Relaxed structures: Fm-3m HfO2(111) on F-43m SiC(111)B

3 cells of HfO2(111) on 4 of SiC(111)B, with [11-2] along [10-1]; the film is strained by −0.3% and −0.3% in the plane and +0.5% along its normal. The learned potential PET-MAD placed the film on the substrate, for up to three pairs of terminations. DFT then relaxed up to 6 Å on each side of the interface, with the rest of the substrate held and the rest of the film rigid, and the same atoms of each slab alone.

The interface (36 C, 21 Hf, 42 O and 36 Si atoms), relaxed in r2SCAN+rVV10:
135
Lattice="6.1523 0 0 -3.0762 5.3281 0 0 0 56" pbc="T T F"
Si 0.001 0.042 6.785
Si -1.5 2.639 6.784
Si 1.499 2.637 6.783
C 3.075 3.548 7.026
C 1.515 0.898 7.067
C 4.641 0.9 7.07
C 0.001 3.517 7.069
Si 1.546 0.883 8.949
Si 0 3.559 8.949
Si 4.609 0.883 8.951
Si 3.076 3.551 9.035
C 0.001 1.776 9.605
C 3.077 1.772 9.586
C -1.536 4.441 9.586
C 1.535 4.441 9.586
Si 0 1.776 11.484
Si 3.076 1.776 11.484
Si -1.538 4.44 11.484
Si 1.538 4.44 11.484
C 0 0 12.112
C 3.076 0 12.112
C -1.538 2.664 12.112
C 1.538 2.664 12.112
Si 0 0 13.995
Si 3.076 0 13.995
Si -1.538 2.664 13.995
Si 1.538 2.664 13.995
C 1.538 0.888 14.623
C 4.614 0.888 14.623
C 0 3.552 14.623
C 3.076 3.552 14.623
Si 1.538 0.888 16.507
Si 4.614 0.888 16.507
Si 0 3.552 16.507
Si 3.076 3.552 16.507
C 0 1.776 17.135
C 3.076 1.776 17.135
C -1.538 4.44 17.135
C 1.538 4.44 17.135
Si 0 1.776 19.019
Si 3.076 1.776 19.019
Si -1.538 4.44 19.019
Si 1.538 4.44 19.019
C 0 0 19.647
C 3.076 0 19.647
C -1.538 2.664 19.647
C 1.538 2.664 19.647
Si 0 0 21.53
Si 3.076 0 21.53
Si -1.538 2.664 21.53
Si 1.538 2.664 21.53
C 1.538 0.888 22.158
C 4.614 0.888 22.158
C 0 3.552 22.158
C 3.076 3.552 22.158
Si -0.001 3.552 24.027
Si 1.549 0.893 24.058
Si 4.603 0.896 24.059
Si 3.074 3.539 24.058
C 0.001 1.785 24.634
C -1.533 4.433 24.633
C 1.528 4.438 24.634
C 3.074 1.776 24.802
Si 0.002 1.686 26.496
Si -1.62 4.482 26.494
Si 1.612 4.489 26.496
Si 3.073 1.776 26.815
C 6.151 0 27.096
C -0.014 5.222 27.249
C -1.444 2.706 27.25
C 1.449 2.729 27.252
Si -0.006 3.553 28.109
O -0.016 3.553 29.799
O 3.045 1.775 30.066
O 3.043 5.326 30.104
Hf 1.963 0.102 30.741
Hf 5.034 1.674 30.74
Hf 2.135 3.547 30.738
O 0.944 1.876 31.46
O -1.962 3.542 31.455
O 0.928 5.235 31.462
O 1.981 0.056 32.871
O 5.064 1.715 32.871
O 2.091 3.554 32.867
Hf 0.992 1.778 33.624
Hf 4.075 3.551 33.622
Hf 0.993 5.324 33.623
O -0.03 3.551 34.315
O 3.044 1.775 34.366
O 3.044 5.327 34.37
O 0.994 1.775 35.821
O 4.071 3.551 35.821
O 0.994 5.327 35.821
Hf 3.045 1.775 36.556
Hf -0.031 3.551 36.556
Hf 3.045 5.327 36.556
O 5.096 1.775 37.29
O 2.02 3.551 37.29
O -1.056 5.327 37.29
O 3.045 1.775 38.745
O -0.031 3.551 38.745
O 3.045 5.327 38.745
Hf 5.096 1.775 39.479
Hf 2.02 3.551 39.479
Hf -1.056 5.327 39.479
O 0.994 1.775 40.213
O 4.071 3.551 40.213
O 0.995 5.327 40.213
O 5.096 1.775 41.668
O 2.02 3.551 41.668
O -1.056 5.327 41.668
Hf 0.995 1.775 42.403
Hf 4.071 3.551 42.403
Hf 0.995 5.327 42.403
O 3.045 1.775 43.136
O -0.031 3.551 43.136
O 3.045 5.327 43.136
O 0.995 1.773 44.602
O 4.071 3.549 44.602
O 0.995 5.325 44.602
Hf 3.041 1.773 45.336
Hf -0.035 3.549 45.336
Hf 3.041 5.325 45.336
O 5.097 1.773 46.082
O 2.021 3.549 46.082
O -1.055 5.325 46.082
O 3.047 1.773 47.484
O -0.03 3.549 47.484
O 3.047 5.325 47.484
Hf 5.094 1.769 48.222
Hf 2.018 3.545 48.222
Hf -1.058 5.321 48.222
O 0.996 1.774 49.025
O 4.072 3.55 49.025
O 0.996 5.326 49.025

The strained slab of Fm-3m HfO2(111) alone (21 Hf and 42 O atoms), relaxed in r2SCAN+rVV10:
63
Lattice="6.1523 0 0 -3.0762 5.3281 0 0 0 33.6" pbc="T T F"
O 3.035 1.774 7.257
O -0.041 3.55 7.257
O 3.035 5.326 7.257
Hf 5.085 1.774 8.053
Hf 2.009 3.55 8.053
Hf -1.068 5.326 8.053
O 0.984 1.774 8.79
O 4.06 3.55 8.79
O 0.984 5.326 8.79
O 5.085 1.775 10.193
O 2.009 3.551 10.193
O -1.067 5.327 10.193
Hf 0.983 1.775 10.937
Hf 4.059 3.551 10.937
Hf 0.983 5.327 10.937
O 3.034 1.775 11.674
O -0.042 3.551 11.674
O 3.034 5.327 11.674
O 4.059 0 13.142
O 0.983 1.776 13.142
O 4.059 3.552 13.142
Hf 6.11 0 13.877
Hf 3.034 1.776 13.877
Hf -0.042 3.552 13.877
O 5.085 1.775 14.61
O 2.008 3.551 14.61
O -1.068 5.327 14.61
O 6.11 0 16.065
O 3.034 1.776 16.065
O -0.042 3.552 16.065
Hf 2.009 0 16.8
Hf 5.085 1.776 16.8
Hf 2.009 3.552 16.8
O 0.983 1.775 17.534
O 4.059 3.551 17.534
O 0.983 5.327 17.534
O 2.008 0 18.988
O 5.085 1.776 18.988
O 2.008 3.552 18.988
Hf 4.059 0 19.723
Hf 0.983 1.776 19.723
Hf 4.059 3.552 19.723
O 3.034 1.775 20.457
O -0.042 3.551 20.457
O 3.034 5.327 20.457
O 0.983 1.774 21.922
O 4.06 3.55 21.922
O 0.983 5.326 21.922
Hf 3.03 1.774 22.656
Hf -0.047 3.55 22.656
Hf 3.03 5.326 22.656
O 5.085 1.774 23.403
O 2.009 3.55 23.403
O -1.067 5.326 23.403
O 3.035 1.774 24.804
O -0.041 3.55 24.804
O 3.035 5.326 24.804
Hf 5.083 1.77 25.542
Hf 2.007 3.546 25.542
Hf -1.069 5.322 25.542
O 0.985 1.775 26.345
O 4.061 3.551 26.345
O 0.985 5.327 26.345
